Relaxed structures: Im-3m Nb(110) on Fm-3m Au(110)

3 cells of Nb(110) on 2 of Au(110), with [1-1-1] along [1-10]; the film is strained by +1.9% and +1.9% in the plane and −2.9% along its normal. The learned potential PET-MAD placed the film on the substrate, for up to three pairs of terminations. DFT then relaxed up to 6 Å on each side of the interface, with the rest of the substrate held and the rest of the film rigid, and the same atoms of each slab alone.

The interface (Au16Nb15), relaxed in r2SCAN+rVV10:
31
Lattice="2.9074 0 0 0 8.2232 0 0 0 34.56" pbc="T T F"
Au 1.46 2.052 6.644
Au 1.46 6.164 6.644
Au 0.004 4.108 7.902
Au 0.004 8.22 7.902
Au 1.458 2.054 9.486
Au 1.458 6.166 9.486
Au 0.002 0.001 10.9
Au 0.002 4.112 10.9
Au 1.405 2.07 12.275
Au 1.492 6.153 12.311
Au 0.099 4.649 14.226
Au 0.035 7.501 14.297
Au 2.826 1.955 14.609
Au 1.609 3.477 16.601
Au 1.138 0.554 16.683
Au 2.804 6.095 16.71
Nb 0.14 2.183 18.798
Nb 1.172 4.934 18.911
Nb 2.215 7.684 18.938
Nb 1.188 0.846 21.138
Nb 2.149 3.555 21.125
Nb 0.223 6.304 21.153
Nb 0.221 2.2 23.353
Nb 1.19 4.941 23.353
Nb 2.159 7.682 23.353
Nb 1.193 0.83 25.643
Nb 2.162 3.571 25.643
Nb 0.224 6.312 25.643
Nb 0.226 2.201 27.811
Nb 1.195 4.942 27.811
Nb 2.164 7.683 27.811

The strained slab of Im-3m Nb(110) alone (Nb15), relaxed in r2SCAN+rVV10:
15
Lattice="2.9074 0 0 0 8.2232 0 0 0 22.4" pbc="T T F"
Nb 0.165 2.165 6.761
Nb 1.132 4.903 6.762
Nb 2.104 7.65 6.762
Nb 1.135 0.794 8.959
Nb 2.102 3.535 8.959
Nb 0.165 6.276 8.957
Nb 0.166 2.164 11.202
Nb 1.135 4.905 11.202
Nb 2.104 7.646 11.202
Nb 1.137 0.794 13.492
Nb 2.106 3.535 13.492
Nb 0.168 6.276 13.492
Nb 0.171 2.165 15.66
Nb 1.14 4.906 15.66
Nb 2.109 7.647 15.66
